Relaxed crystal structures

Mn3Sb2 (P42/nmc), relaxed in r2SCAN:
{"group": "P4_2/nmc", "origin": 1, "cell": {"a": 8.959, "c": 12.718}, "sites": [["Mn", "8g", 0, 0.2537, 0.1258], ["Mn", "8g", 0, 0.2459, 0.376], ["Mn", "8g", 0, 0.2485, 0.6227], ["Sb", "4c", 0, 0, 0.2481], ["Sb", "4d", 0, 0.5, 0.251], ["Sb", "8f", 0.2479, 0.2479, 0]]}

Sm4Mn2Sb3O4 (I4/mmm), relaxed in r2SCAN:
{"group": "I4/mmm", "cell": {"a": 4.04, "c": 32.753}, "sites": [["Sm", "4e", 0, 0, 0.1341], ["Sm", "4e", 0, 0, 0.4341], ["Mn", "4d", 0, 0.5, 0.25], ["Sb", "2a", 0, 0, 0], ["Sb", "4e", 0, 0, 0.3047], ["O", "8g", 0, 0.5, 0.1006]]}

Sm6Mn3Sb4O6 (Immm), relaxed in r2SCAN:
{"group": "Immm", "cell": {"a": 12.211, "b": 4.08, "c": 32.05}, "sites": [["Sb", "4e", 0.3185, 0, 0], ["Sm", "8m", 0.3198, 0, 0.4339], ["Sm", "4i", 0, 0, 0.4352], ["Sm", "4i", 0, 0, 0.1308], ["Sm", "8m", 0.3364, 0, 0.136], ["Sb", "4i", 0, 0, 0.3044], ["Sb", "8m", 0.3346, 0, 0.306], ["Mn", "4j", 0.5, 0, 0.2506], ["Mn", "8m", 0.1679, 0, 0.2496], ["O", "4j", 0.5, 0, 0.407], ["O", "8m", 0.1626, 0, 0.3978], ["O", "8m", 0.1691, 0, 0.0996], ["O", "4j", 0.5, 0, 0.1002]]}

Sm4Mn3Sb2O6 (I4/mmm), relaxed in r2SCAN:
{"group": "I4/mmm", "cell": {"a": 4.046, "c": 31.263}, "sites": [["Sm", "4e", 0, 0, 0.1308], ["Sm", "4e", 0, 0, 0.4422], ["Mn", "4d", 0, 0.5, 0.25], ["Mn", "2a", 0, 0, 0], ["Sb", "4e", 0, 0, 0.3072], ["O", "8g", 0, 0.5, 0.0945], ["O", "4c", 0, 0.5, 0]]}

SmMn3Sb3 (Cmcm), relaxed in r2SCAN:
{"group": "Cmcm", "cell": {"a": 4.56, "b": 7.908, "c": 21.349}, "sites": [["Sm", "4a", 0, 0, 0], ["Mn", "4c", 0, 0.267, 0.25], ["Mn", "8f", 0, 0.3279, 0.6274], ["Sb", "4c", 0, 0.5999, 0.25], ["Sb", "8f", 0, 0.3357, 0.0863]]}
